Relaxed surfaces of Mg2Ti3O8 (P63mc)

Miller indices refer to the conventional cell with roughly a = 6.0 Å, c = 9.5 Å. A slab's termination, or an adsorbate's site, needn't be the most stable one. Unless it was free, the lattice is the bulk crystal's, which may come from another functional.

A (10-10) slab (8 Mg, 32 O and 12 Ti atoms), relaxed in HSE06+D4 with the first 37 atoms held:
52
Lattice="5.9154 0 0 0 9.3406 0 0 0 24.9458" pbc="T T F"
O 2.958 5.844 5.989
O 0 5.431 6.099
O 1.458 2.341 6.992
O 4.457 2.341 6.992
Ti 1.413 6.197 6.968
Ti 4.503 6.197 6.968
O 0 7.383 7.607
Mg 2.958 3.392 7.708
Ti 0 1.753 7.765
O 2.958 7.419 7.934
Mg 2.958 0.109 7.968
O 1.641 5.099 8.447
O 4.275 5.099 8.447
O 1.307 0.446 8.849
O 4.609 0.446 8.849
O 2.958 2.545 9.549
O 0 2.678 9.515
Mg 0 4.681 9.515
Mg 0 8.352 9.515
Ti 2.958 6.293 9.555
Ti 1.513 1.622 10.389
Ti 4.403 1.622 10.389
O 1.508 7.215 10.386
O 4.407 7.215 10.386
O 0 0.48 11.03
O 2.958 0.617 11.223
O 2.958 5.287 11.223
O 0 5.15 11.416
O 1.508 2.545 12.06
O 4.407 2.545 12.06
Ti 1.513 6.293 12.057
Ti 4.403 6.293 12.057
Mg 0 0.01 12.931
Ti 2.958 1.622 12.891
Mg 0 3.682 12.931
O 2.958 7.215 12.897
O 0 7.348 12.931
O 1.31 5.08 13.467
O 4.62 5.193 13.716
O 1.646 0.421 14.003
O 4.28 0.469 13.976
O 2.941 2.765 14.483
Mg 2.866 4.874 14.52
Ti 0.057 6.406 14.658
Mg 3.024 8.011 14.74
O 0.008 2.724 14.814
Ti 1.428 1.55 15.448
Ti 4.515 1.552 15.448
O 1.711 6.626 15.386
O 4.724 7.282 15.441
O 0.012 0.802 16.312
O 2.969 1.202 16.417

A (10-10) slab with OH added as an adsorbate (1 H, 8 Mg, 33 O and 12 Ti atoms, net moment 1 μB), relaxed in HSE06+D4 with the first 37 atoms held:
54
Lattice="5.9154 0 0 0 9.3406 0 0 0 24.9458" pbc="T T F"
O 2.958 5.844 5.989
O 0 5.431 6.099
O 1.458 2.341 6.992
O 4.457 2.341 6.992
Ti 1.413 6.197 6.968
Ti 4.503 6.197 6.968
O 0 7.383 7.607
Mg 2.958 3.392 7.708
Ti 0 1.753 7.765
O 2.958 7.419 7.934
Mg 2.958 0.109 7.968
O 1.641 5.099 8.447
O 4.275 5.099 8.447
O 1.307 0.446 8.849
O 4.609 0.446 8.849
O 2.958 2.545 9.549
O 0 2.678 9.515
Mg 0 4.681 9.515
Mg 0 8.352 9.515
Ti 2.958 6.293 9.555
Ti 1.513 1.622 10.389
Ti 4.403 1.622 10.389
O 1.508 7.215 10.386
O 4.407 7.215 10.386
O 0 0.48 11.03
O 2.958 0.617 11.223
O 2.958 5.287 11.223
O 0 5.15 11.416
O 1.508 2.545 12.06
O 4.407 2.545 12.06
Ti 1.513 6.293 12.057
Ti 4.403 6.293 12.057
Mg 0 0.01 12.931
Ti 2.958 1.622 12.891
Mg 0 3.682 12.931
O 2.958 7.215 12.897
O 0 7.348 12.931
O 4.592 5.144 13.515
O 1.317 5.144 13.674
O 1.628 0.43 13.998
O 4.268 0.471 13.974
O 2.953 2.729 14.484
Mg 3.054 4.732 14.569
Mg 2.791 8.149 14.612
Ti 5.914 6.303 14.73
O 0 2.685 14.779
O 4.531 7.531 15.322
Ti 4.485 1.546 15.454
Ti 1.391 1.553 15.461
O 1.388 7.016 15.455
O 4.591 5.322 15.965
O 5.907 0.812 16.338
O 2.943 1.209 16.427
H 4.514 5.681 16.853
